Relaxed structures: R-3 ZnPtF6(01-12) on Ia-3 Lu2O3(100)

4 cells of ZnPtF6(01-12) on 1 of Lu2O3(100), with [01-1-1] along [001]; the film is strained by +4.8% and −4.9% in the plane and +0.6% along its normal. The learned potential PET-MAD placed the film on the substrate, for up to three pairs of terminations. DFT then relaxed up to 6 Å on each side of the interface, with the rest of the substrate held and the rest of the film rigid, and the same atoms of each slab alone.

The interface (120 F, 64 Lu, 96 O, 20 Pt and 20 Zn atoms), relaxed in r2SCAN+rVV10:
320
Lattice="10.2395 0 0 0 10.2395 0 0 0 53.76" pbc="T T F"
O 8.641 6.395 6.574
Lu 4.771 7.437 7.779
Lu 9.754 7.615 7.781
Lu 7.916 5.096 8.03
Lu 2.535 0.127 8.116
O 1.357 8.552 8.511
O 3.85 1.578 8.75
O 6.37 6.756 8.73
O 9.248 3.618 8.788
O 3.634 6.191 8.838
O 4.071 9.027 8.874
O 8.786 9.011 8.864
O 6.956 0.855 9.002
O 6.459 3.995 9.218
O 1.242 1.13 9.311
O 9.104 6.34 9.346
Lu 5.287 0.431 10.004
Lu 7.758 2.461 9.963
Lu 5.215 5.334 10.192
Lu 2.547 7.615 10.178
Lu 7.63 7.798 10.218
Lu 10.178 9.929 10.183
Lu 2.668 2.428 10.275
Lu 10.121 4.731 10.329
O 4.031 3.875 11.236
O 1.131 6.339 11.184
O 6.14 9.032 11.231
O 9.194 1.216 11.268
O 1.57 9.105 11.492
O 3.576 1.097 11.567
O 6.373 1.624 11.638
O 1.256 3.55 11.562
O 8.688 4.011 11.612
O 6.685 6.244 11.552
O 3.877 6.683 11.654
O 8.98 8.693 11.703
Lu 7.64 0.053 12.433
Lu 2.584 5.116 12.444
Lu 4.822 2.536 12.784
Lu 9.899 2.548 12.792
Lu 0.331 7.689 12.776
Lu 5.445 7.681 12.775
Lu 7.667 5.125 13.131
Lu 2.564 10.225 13.111
O 1.23 1.562 13.917
O 6.349 3.558 13.917
O 9.01 6.682 13.917
O 3.89 8.678 13.917
O 8.678 1.11 14.037
O 3.558 4.01 14.037
O 1.562 6.229 14.037
O 6.682 9.13 14.037
O 4.01 1.23 14.369
O 9.13 3.89 14.369
O 6.229 6.349 14.369
O 1.11 9.01 14.369
Lu 0 0.339 15.367
Lu 2.56 2.56 15.367
Lu 7.68 2.56 15.367
Lu 5.12 4.78 15.367
Lu 0 5.459 15.367
Lu 2.56 7.68 15.367
Lu 7.68 7.68 15.367
Lu 5.12 9.9 15.367
O 6.229 1.23 16.365
O 1.11 3.89 16.365
O 4.01 6.349 16.365
O 9.13 9.01 16.365
O 1.562 1.11 16.697
O 6.682 4.01 16.697
O 8.678 6.229 16.697
O 3.558 9.13 16.697
O 9.01 1.562 16.817
O 3.89 3.558 16.817
O 1.23 6.682 16.817
O 6.349 8.678 16.817
Lu 7.68 0 17.587
Lu 2.56 5.12 17.587
Lu 0.339 2.56 17.927
Lu 5.459 2.56 17.927
Lu 4.78 7.68 17.927
Lu 9.9 7.68 17.927
Lu 2.56 0 18.267
Lu 7.68 5.12 18.267
O 3.89 1.562 19.037
O 9.01 3.558 19.037
O 6.349 6.682 19.037
O 1.23 8.678 19.037
O 6.682 1.11 19.157
O 1.562 4.01 19.157
O 3.558 6.229 19.157
O 8.678 9.13 19.157
O 1.11 1.23 19.489
O 6.229 3.89 19.489
O 9.13 6.349 19.489
O 4.01 9.01 19.489
Lu 5.12 0.339 20.487
Lu 2.56 2.56 20.487
Lu 7.68 2.56 20.487
Lu 0 4.78 20.487
Lu 5.12 5.459 20.487
Lu 2.56 7.68 20.487
Lu 7.68 7.68 20.487
Lu 0 9.9 20.487
O 9.13 1.23 21.485
O 4.01 3.89 21.485
O 1.11 6.349 21.485
O 6.229 9.01 21.485
O 3.558 1.11 21.817
O 8.678 4.01 21.817
O 6.682 6.229 21.817
O 1.562 9.13 21.817
O 6.349 1.562 21.937
O 1.23 3.558 21.937
O 3.89 6.682 21.937
O 9.01 8.678 21.937
Lu 7.671 0.025 22.704
Lu 2.568 5.122 22.689
Lu 4.826 2.586 23.018
Lu 9.912 2.556 23.031
Lu 0.322 7.678 23.064
Lu 5.407 7.709 23.054
Lu 7.705 5.158 23.398
Lu 2.584 10.204 23.405
O 1.26 1.541 24.133
O 6.402 3.603 24.101
O 3.562 4.008 24.227
O 8.683 1.143 24.26
O 1.589 6.25 24.287
O 3.873 8.659 24.327
O 6.598 9.205 24.263
O 9.036 6.673 24.376
O 4.094 1.246 24.529
O 6.231 6.404 24.548
O 9.207 3.914 24.586
O 1.069 8.994 24.551
Lu 10.225 0.305 25.542
Lu 2.669 2.532 25.502
Lu 7.749 2.672 25.6
Lu 5.1 4.884 25.572
Lu 0.171 5.419 25.581
Lu 7.527 7.845 25.563
Lu 5.048 9.958 25.702
Lu 2.424 7.701 25.786
O 8.945 9.139 26.401
O 3.82 6.278 26.532
O 6.331 1.314 26.577
O 1.204 3.75 26.63
O 2.833 10.009 26.728
O 1.798 0.867 26.844
O 6.654 4.07 26.807
O 3.947 3.495 26.92
O 6.321 8.804 26.986
O 9.183 1.619 27.071
O 1.176 6.506 27.059
Lu 7.712 0.005 27.648
Lu 2.601 5.061 27.805
Lu 5.566 2.78 27.992
Lu 0.617 2.428 28.208
F 5.891 0.511 28.928
F 9.887 4.336 29.088
F 4.784 4.742 29.128
F 7.284 2.924 29.217
O 2.202 3.407 29.176
F 9.123 9.547 29.282
F 1.26 0.865 29.741
F 9.242 6.837 30.14
F 4.117 7.004 30.146
F 1.615 6.179 30.157
F 6.72 6.393 30.189
F 9.254 1.762 30.302
F 4.664 2.322 30.261
Pt 10.084 0.073 30.818
Pt 10.212 5.245 30.8
F 3.3 9.635 30.833
Pt 5.584 0.663 30.853
Zn 2.713 2.958 30.867
Pt 5.125 5.515 30.89
Zn 2.56 7.972 30.94
Zn 7.775 7.867 30.998
Zn 7.426 2.607 31.051
F 0.685 8.613 31.232
F 6.249 9.058 31.173
F 8.601 4.39 31.415
F 0.86 3.702 31.546
F 6.099 4.009 31.632
F 3.537 4.681 31.597
F 8.614 9.544 31.789
F 0.581 0.836 32.45
F 0.269 6.091 32.538
F 5.433 6.298 32.645
F 2.87 2.131 32.656
F 2.816 7.136 32.732
F 5.287 0.992 32.76
F 8.014 1.95 32.77
F 7.98 7.067 32.775
F 4.775 3.661 33.936
F 2.246 4.446 33.944
F 4.768 8.736 33.907
F 2.242 9.532 33.897
F 9.901 3.633 33.953
F 7.37 4.433 33.962
F 9.912 8.751 33.969
F 7.347 9.534 33.971
Zn 0.556 5.373 34.445
Zn 5.665 0.222 34.498
Zn 0.576 0.254 34.454
Pt 3.127 2.798 34.483
Pt 8.245 2.785 34.513
Zn 5.681 5.376 34.463
Pt 3.122 7.904 34.492
Pt 8.247 7.901 34.511
F 3.983 1.13 35.058
F 9.103 1.13 35.058
F 1.464 1.963 35.061
F 6.584 1.963 35.061
F 3.983 6.25 35.058
F 9.103 6.25 35.058
F 1.464 7.083 35.061
F 6.584 7.083 35.061
F 3.4 3.545 36.261
F 8.52 3.545 36.261
F 0.784 4.587 36.33
F 5.904 4.587 36.33
F 3.4 8.665 36.261
F 8.52 8.665 36.261
F 0.784 9.707 36.33
F 5.904 9.707 36.33
F 2.697 1.036 37.53
F 7.817 1.036 37.53
F 0.168 1.885 37.528
F 5.287 1.885 37.528
F 2.697 6.155 37.53
F 7.817 6.155 37.53
F 0.168 7.005 37.528
F 5.287 7.005 37.528
Pt 1.023 0.228 38.108
Pt 6.143 0.228 38.108
Zn 3.583 2.783 38.109
Zn 8.702 2.783 38.109
Pt 1.023 5.347 38.108
Pt 6.143 5.347 38.108
Zn 3.583 7.903 38.109
Zn 8.702 7.903 38.109
F 1.877 3.69 38.684
F 6.997 3.69 38.684
F 4.478 4.523 38.687
F 9.598 4.523 38.687
F 1.877 8.809 38.684
F 6.997 8.809 38.684
F 4.478 9.643 38.687
F 9.598 9.643 38.687
F 1.294 0.985 39.887
F 6.414 0.985 39.887
F 1.294 6.105 39.887
F 6.414 6.105 39.887
F 3.798 2.027 39.956
F 8.918 2.027 39.956
F 3.798 7.147 39.956
F 8.918 7.147 39.956
F 0.591 3.596 41.156
F 5.711 3.596 41.156
F 3.181 4.445 41.154
F 8.301 4.445 41.154
F 0.591 8.715 41.156
F 5.711 8.715 41.156
F 3.181 9.564 41.154
F 8.301 9.564 41.154
Pt 4.042 2.79 41.72
Pt 9.162 2.79 41.72
Pt 4.042 7.91 41.72
Pt 9.162 7.91 41.72
Zn 1.486 0.205 41.757
Zn 6.605 0.205 41.757
Zn 1.486 5.324 41.757
Zn 6.605 5.324 41.757
F 4.93 1.159 42.314
F 10.05 1.159 42.314
F 2.392 1.937 42.314
F 7.512 1.937 42.314
F 4.93 6.278 42.314
F 10.05 6.278 42.314
F 2.392 7.056 42.314
F 7.512 7.056 42.314
F 4.305 3.603 43.473
F 9.425 3.603 43.473
F 4.305 8.723 43.473
F 9.425 8.723 43.473
F 1.732 4.583 43.614
F 6.851 4.583 43.614
F 1.732 9.703 43.614
F 6.851 9.703 43.614
F 3.651 1.093 44.898
F 8.771 1.093 44.898
F 1.074 1.837 44.936
F 6.194 1.837 44.936
F 3.651 6.213 44.898
F 8.771 6.213 44.898
F 1.074 6.957 44.936
F 6.194 6.957 44.936
Zn 4.538 2.834 45.261
Zn 9.657 2.834 45.261
Zn 4.538 7.954 45.261
Zn 9.657 7.954 45.261
Pt 2.007 0.202 45.447
Pt 7.127 0.202 45.447
Pt 2.007 5.322 45.447
Pt 7.127 5.322 45.447
F 2.934 3.693 45.988
F 8.054 3.693 45.988
F 0.378 4.406 46.008
F 5.498 4.406 46.008
F 2.934 8.812 45.988
F 8.054 8.812 45.988
F 0.378 9.526 46.008
F 5.498 9.526 46.008
F 2.263 0.918 47.177
F 7.383 0.918 47.177
F 2.263 6.038 47.177
F 7.383 6.038 47.177

The strained slab of R-3 ZnPtF6(01-12) alone (120 F, 20 Pt and 20 Zn atoms), relaxed in r2SCAN+rVV10:
160
Lattice="10.2395 0 0 0 10.2395 0 0 0 32" pbc="T T F"
F 4.955 4.747 6.938
F 10.075 4.747 6.938
F 4.955 9.867 6.938
F 10.075 9.867 6.938
F 1.727 1.252 8.108
F 6.846 1.252 8.108
F 4.291 1.965 8.132
F 9.411 1.966 8.132
F 1.727 6.372 8.108
F 6.846 6.372 8.108
F 4.291 7.085 8.132
F 9.411 7.085 8.132
Pt 0.1 0.335 8.671
Pt 5.22 0.335 8.671
Pt 0.1 5.455 8.671
Pt 5.22 5.455 8.671
Zn 2.686 2.824 8.848
Zn 7.805 2.824 8.848
Zn 2.686 7.944 8.848
Zn 7.805 7.944 8.848
F 1.03 3.814 9.171
F 6.15 3.814 9.171
F 3.575 4.557 9.207
F 8.695 4.557 9.207
F 1.03 8.933 9.171
F 6.149 8.933 9.172
F 3.575 9.677 9.207
F 8.695 9.677 9.207
F 0.384 1.065 10.505
F 5.504 1.065 10.505
F 0.385 6.185 10.505
F 5.504 6.185 10.505
F 2.921 2.065 10.644
F 8.041 2.065 10.644
F 2.921 7.184 10.644
F 8.041 7.184 10.644
F 4.838 3.717 11.803
F 9.958 3.717 11.803
F 2.306 4.494 11.8
F 7.426 4.493 11.8
F 4.838 8.836 11.803
F 9.958 8.836 11.803
F 2.306 9.613 11.8
F 7.426 9.613 11.8
Zn 0.628 0.328 12.345
Zn 5.747 0.328 12.345
Zn 0.628 5.448 12.345
Zn 5.747 5.448 12.345
Pt 3.193 2.865 12.391
Pt 8.313 2.865 12.391
Pt 3.193 7.985 12.391
Pt 8.313 7.985 12.391
F 4.052 1.213 12.948
F 9.172 1.213 12.948
F 4.052 6.333 12.948
F 9.172 6.333 12.948
F 1.533 2.046 12.951
F 6.653 2.046 12.951
F 1.533 7.166 12.951
F 6.653 7.166 12.951
F 3.469 3.628 14.151
F 8.588 3.628 14.151
F 0.853 4.67 14.221
F 5.973 4.67 14.221
F 3.469 8.748 14.151
F 8.588 8.748 14.151
F 0.853 9.79 14.221
F 5.973 9.79 14.221
F 2.766 1.119 15.421
F 7.886 1.119 15.421
F 0.236 1.968 15.418
F 5.356 1.968 15.418
F 2.766 6.239 15.421
F 7.886 6.239 15.421
F 0.236 7.088 15.418
F 5.356 7.088 15.418
Pt 1.091 0.311 15.998
Pt 6.211 0.311 15.998
Zn 3.651 2.866 15.999
Zn 8.771 2.866 15.999
Pt 1.091 5.43 15.998
Pt 6.211 5.43 15.998
Zn 3.651 7.986 15.999
Zn 8.771 7.986 15.999
F 1.946 3.773 16.574
F 7.066 3.773 16.574
F 4.547 4.606 16.577
F 9.666 4.606 16.577
F 1.946 8.892 16.574
F 7.066 8.892 16.574
F 4.547 9.726 16.577
F 9.666 9.726 16.577
F 1.363 1.068 17.777
F 6.482 1.068 17.777
F 3.867 2.111 17.847
F 8.987 2.111 17.847
F 1.363 6.188 17.777
F 6.482 6.188 17.777
F 3.867 7.23 17.847
F 8.987 7.23 17.847
F 0.66 3.679 19.047
F 5.78 3.679 19.047
F 3.25 4.528 19.044
F 8.37 4.528 19.044
F 0.66 8.799 19.047
F 5.78 8.799 19.047
F 3.25 9.648 19.044
F 8.37 9.648 19.044
Zn 1.554 0.288 19.648
Zn 6.674 0.288 19.648
Pt 4.111 2.873 19.611
Pt 9.231 2.873 19.611
Zn 1.554 5.407 19.648
Zn 6.674 5.407 19.648
Pt 4.111 7.993 19.611
Pt 9.231 7.993 19.611
F 4.999 1.242 20.204
F 10.119 1.242 20.204
F 2.461 2.02 20.204
F 7.581 2.02 20.204
F 4.999 6.361 20.204
F 10.119 6.361 20.204
F 2.461 7.139 20.204
F 7.581 7.139 20.204
F 4.373 3.686 21.363
F 9.493 3.686 21.363
F 4.373 8.806 21.363
F 9.493 8.806 21.363
F 1.8 4.667 21.504
F 6.92 4.667 21.504
F 1.8 9.786 21.504
F 6.92 9.786 21.504
F 3.72 1.176 22.789
F 8.84 1.176 22.789
F 1.143 1.921 22.826
F 6.263 1.921 22.826
F 3.72 6.296 22.789
F 8.84 6.296 22.789
F 1.143 7.04 22.826
F 6.263 7.04 22.826
Zn 4.606 2.917 23.152
Zn 9.726 2.917 23.152
Zn 4.606 8.037 23.152
Zn 9.726 8.037 23.152
Pt 2.076 0.285 23.337
Pt 7.196 0.285 23.337
Pt 2.076 5.405 23.337
Pt 7.196 5.405 23.337
F 3.003 3.776 23.879
F 8.123 3.776 23.879
F 0.447 4.489 23.898
F 5.567 4.489 23.898
F 3.003 8.896 23.879
F 8.123 8.896 23.879
F 0.447 9.609 23.898
F 5.567 9.609 23.898
F 2.332 1.001 25.068
F 7.452 1.001 25.068
F 2.332 6.121 25.068
F 7.452 6.121 25.068

The interface (120 F, 64 Lu, 96 O, 20 Pt and 20 Zn atoms), relaxed in r2SCAN+rVV10:
320
Lattice="10.2395 0 0 0 10.2395 0 0 0 56" pbc="T T F"
O 6.517 3.846 7.603
O 8.832 6.405 7.6
Lu 7.676 5.127 8.743
Lu 5.659 2.553 8.836
Lu 9.704 7.688 8.839
Lu 2.559 0.004 9.229
O 3.798 1.747 9.624
O 1.325 8.504 9.624
O 6.686 1.093 9.912
O 9.054 3.707 9.896
O 6.299 6.54 9.893
O 8.674 9.147 9.91
O 1.27 1.055 10.403
O 6.228 3.75 10.442
O 9.127 6.491 10.44
O 3.849 9.192 10.404
Lu 7.818 2.479 11.135
Lu 7.538 7.766 11.133
Lu 5.226 0.359 11.245
Lu 10.132 9.886 11.245
Lu 2.593 2.447 11.33
Lu 2.527 7.798 11.33
Lu 9.99 4.841 11.361
Lu 5.369 5.402 11.361
O 9.189 1.201 12.326
O 3.978 3.891 12.281
O 1.143 6.353 12.28
O 6.17 9.043 12.327
O 3.575 1.12 12.609
O 1.203 3.571 12.577
O 3.92 6.671 12.576
O 1.545 9.122 12.609
O 8.62 3.979 12.691
O 6.742 6.266 12.689
O 6.389 1.565 12.756
O 8.974 8.679 12.756
Lu 7.679 0.001 13.538
Lu 2.561 5.123 13.468
Lu 4.814 2.562 13.848
Lu 0.304 7.681 13.848
Lu 9.9 2.554 13.856
Lu 5.458 7.688 13.855
Lu 2.559 0 14.202
Lu 7.678 5.121 14.243
O 1.23 1.562 14.99
O 6.349 3.558 14.99
O 9.01 6.682 14.99
O 3.89 8.678 14.99
O 8.678 1.11 15.111
O 3.558 4.01 15.111
O 1.562 6.229 15.111
O 6.682 9.13 15.111
O 4.01 1.23 15.443
O 9.13 3.89 15.443
O 6.229 6.349 15.443
O 1.11 9.01 15.443
Lu 0 0.339 16.441
Lu 2.56 2.56 16.441
Lu 7.68 2.56 16.441
Lu 5.12 4.78 16.441
Lu 0 5.459 16.441
Lu 2.56 7.68 16.441
Lu 7.68 7.68 16.441
Lu 5.12 9.9 16.441
O 6.229 1.23 17.439
O 1.11 3.89 17.439
O 4.01 6.349 17.439
O 9.13 9.01 17.439
O 1.562 1.11 17.771
O 6.682 4.01 17.771
O 8.678 6.229 17.771
O 3.558 9.13 17.771
O 9.01 1.562 17.891
O 3.89 3.558 17.891
O 1.23 6.682 17.891
O 6.349 8.678 17.891
Lu 7.68 0 18.661
Lu 2.56 5.12 18.661
Lu 0.339 2.56 19
Lu 5.459 2.56 19
Lu 4.78 7.68 19
Lu 9.9 7.68 19
Lu 2.56 0 19.34
Lu 7.68 5.12 19.34
O 3.89 1.562 20.11
O 9.01 3.558 20.11
O 6.349 6.682 20.11
O 1.23 8.678 20.11
O 6.682 1.11 20.23
O 1.562 4.01 20.23
O 3.558 6.229 20.23
O 8.678 9.13 20.23
O 1.11 1.23 20.562
O 6.229 3.89 20.562
O 9.13 6.349 20.562
O 4.01 9.01 20.562
Lu 5.12 0.339 21.56
Lu 2.56 2.56 21.56
Lu 7.68 2.56 21.56
Lu 0 4.78 21.56
Lu 5.12 5.459 21.56
Lu 2.56 7.68 21.56
Lu 7.68 7.68 21.56
Lu 0 9.9 21.56
O 9.13 1.23 22.558
O 4.01 3.89 22.558
O 1.11 6.349 22.558
O 6.229 9.01 22.558
O 3.558 1.11 22.89
O 8.678 4.01 22.89
O 6.682 6.229 22.89
O 1.562 9.13 22.89
O 6.349 1.562 23.011
O 1.23 3.558 23.011
O 3.89 6.682 23.011
O 9.01 8.678 23.011
Lu 2.561 5.119 23.724
Lu 7.677 -0.001 23.763
Lu 4.771 2.544 24.136
Lu 9.929 2.555 24.123
Lu 0.35 7.69 24.134
Lu 5.436 7.681 24.132
Lu 2.56 0 24.469
Lu 7.682 5.126 24.526
O 1.251 1.565 25.208
O 3.87 8.667 25.229
O 8.694 1.113 25.323
O 3.491 3.978 25.275
O 1.631 6.257 25.271
O 6.672 9.121 25.328
O 6.317 3.593 25.387
O 9.047 6.657 25.404
O 4.042 1.202 25.66
O 9.112 3.876 25.684
O 6.258 6.372 25.705
O 1.076 9.026 25.655
Lu 7.72 2.413 26.607
Lu 4.874 4.846 26.576
Lu 0.252 5.387 26.568
Lu 7.652 7.847 26.63
Lu 0.045 0.33 26.694
Lu 5.053 9.875 26.722
Lu 2.669 2.486 26.799
Lu 2.465 7.754 26.811
O 6.448 1.02 27.482
O 8.933 9.204 27.582
O 1.14 3.824 27.688
O 3.949 6.381 27.682
O 1.518 1.108 27.948
O 3.955 3.687 27.982
O 1.189 6.545 27.968
O 3.616 9.074 28.027
O 8.939 1.741 28.239
O 6.386 8.541 28.228
Lu 7.645 0.028 28.811
Lu 2.545 5.09 29.003
Lu 0.564 2.414 29.166
Lu 4.622 7.706 29.183
F 5.824 0.752 30.107
O 2.168 3.213 30.206
F 0.535 5.605 30.237
F 5.892 6.004 30.234
F 10.193 0.6 30.337
O 3.199 6.649 30.339
F 7.287 4.033 31.266
F 4.777 8.702 31.258
F 7.361 9.331 31.276
F 9.909 3.346 31.389
F 4.793 3.618 31.374
F 9.806 8.519 31.409
F 2.083 9.261 31.516
Zn 2.999 2.699 31.769
Pt 5.708 0.049 31.906
Pt 5.799 5.139 31.992
Zn 2.924 7.379 31.998
Pt 0.466 5.085 32.087
F 8.883 5.803 32.054
Pt 0.466 10.148 32.077
Zn 8.258 2.608 32.21
Zn 8.283 7.676 32.186
F 4.059 0.978 32.31
F 2.313 4.649 32.284
F 6.591 1.661 32.545
F 9.049 0.827 32.619
F 1.402 1.508 32.602
F 6.663 6.792 32.629
F 1.092 6.787 32.721
F 4.331 6.088 32.776
F 5.742 9.528 33.72
F 5.872 4.301 33.757
F 3.247 8.266 33.841
F 0.794 9.402 33.84
F 3.275 3.136 33.863
F 0.412 4.407 33.927
F 8.324 3.352 33.975
F 8.401 8.474 33.954
F 2.653 0.838 35.107
F 7.74 0.871 35.116
F 0.036 1.646 35.109
F 5.173 1.648 35.094
F 2.644 5.969 35.091
F 7.759 5.992 35.1
F 0.049 6.794 35.141
F 5.197 6.789 35.153
Zn 6.058 5.039 35.648
Zn 6.053 10.161 35.644
Pt 3.518 2.486 35.661
Pt 8.633 2.506 35.698
Zn 0.976 5.049 35.697
Pt 3.516 7.611 35.663
Pt 8.637 7.628 35.698
Zn 0.972 10.174 35.685
F 1.853 3.323 36.246
F 6.973 3.323 36.246
F 4.372 4.156 36.243
F 9.492 4.156 36.243
F 1.853 8.443 36.246
F 6.973 8.443 36.246
F 4.372 9.276 36.243
F 9.492 9.276 36.243
F 3.789 1.741 37.446
F 8.909 1.741 37.446
F 3.789 6.861 37.446
F 8.909 6.861 37.446
F 1.173 0.699 37.516
F 6.293 0.699 37.516
F 1.173 5.818 37.516
F 6.293 5.818 37.516
F 0.557 3.401 38.713
F 5.676 3.401 38.713
F 3.087 4.25 38.715
F 8.206 4.25 38.715
F 0.557 8.521 38.713
F 5.676 8.521 38.713
F 3.087 9.37 38.715
F 8.206 9.37 38.715
Zn 3.972 2.503 39.294
Zn 9.091 2.503 39.294
Pt 1.412 5.058 39.293
Pt 6.532 5.058 39.293
Zn 3.972 7.622 39.294
Zn 9.091 7.622 39.294
Pt 1.412 10.178 39.293
Pt 6.532 10.178 39.293
F 4.867 0.763 39.872
F 9.987 0.763 39.872
F 2.266 1.596 39.869
F 7.386 1.596 39.869
F 4.867 5.883 39.872
F 9.987 5.883 39.872
F 2.266 6.716 39.869
F 7.386 6.716 39.869
F 4.187 3.258 41.142
F 9.307 3.258 41.142
F 1.683 4.301 41.072
F 6.803 4.301 41.072
F 4.187 8.378 41.142
F 9.307 8.378 41.142
F 1.683 9.42 41.072
F 6.803 9.42 41.072
F 3.57 0.841 42.339
F 8.69 0.841 42.339
F 0.981 1.69 42.341
F 6.1 1.69 42.341
F 3.57 5.961 42.339
F 8.69 5.961 42.339
F 0.981 6.81 42.341
F 6.1 6.81 42.341
Pt 4.431 2.496 42.905
Pt 9.551 2.496 42.905
Zn 1.875 5.081 42.942
Zn 6.994 5.081 42.942
Pt 4.431 7.616 42.905
Pt 9.551 7.616 42.905
Zn 1.875 10.201 42.942
Zn 6.994 10.201 42.942
F 2.781 3.349 43.499
F 7.901 3.349 43.499
F 0.2 4.127 43.499
F 5.319 4.127 43.499
F 2.781 8.469 43.499
F 7.901 8.469 43.499
F 0.2 9.247 43.499
F 5.319 9.247 43.499
F 4.694 1.683 44.658
F 9.813 1.683 44.658
F 4.694 6.803 44.658
F 9.813 6.803 44.658
F 2.121 0.702 44.799
F 7.24 0.702 44.799
F 2.121 5.822 44.799
F 7.24 5.822 44.799
F 1.463 3.448 46.121
F 6.583 3.448 46.121
F 4.04 4.193 46.084
F 9.16 4.193 46.084
F 1.463 8.568 46.121
F 6.583 8.568 46.121
F 4.04 9.312 46.084
F 9.16 9.312 46.084
Zn 4.927 2.452 46.447
Zn 10.046 2.452 46.447
Zn 4.927 7.572 46.447
Zn 10.046 7.572 46.447
Pt 2.396 5.084 46.632
Pt 7.516 5.084 46.632
Pt 2.396 10.203 46.632
Pt 7.516 10.203 46.632
F 0.767 0.88 47.193
F 5.887 0.88 47.193
F 3.324 1.593 47.173
F 8.443 1.593 47.173
F 0.767 6 47.193
F 5.887 6 47.193
F 3.324 6.713 47.173
F 8.443 6.713 47.173
F 2.652 4.368 48.362
F 7.772 4.368 48.362
F 2.652 9.488 48.362
F 7.772 9.488 48.362
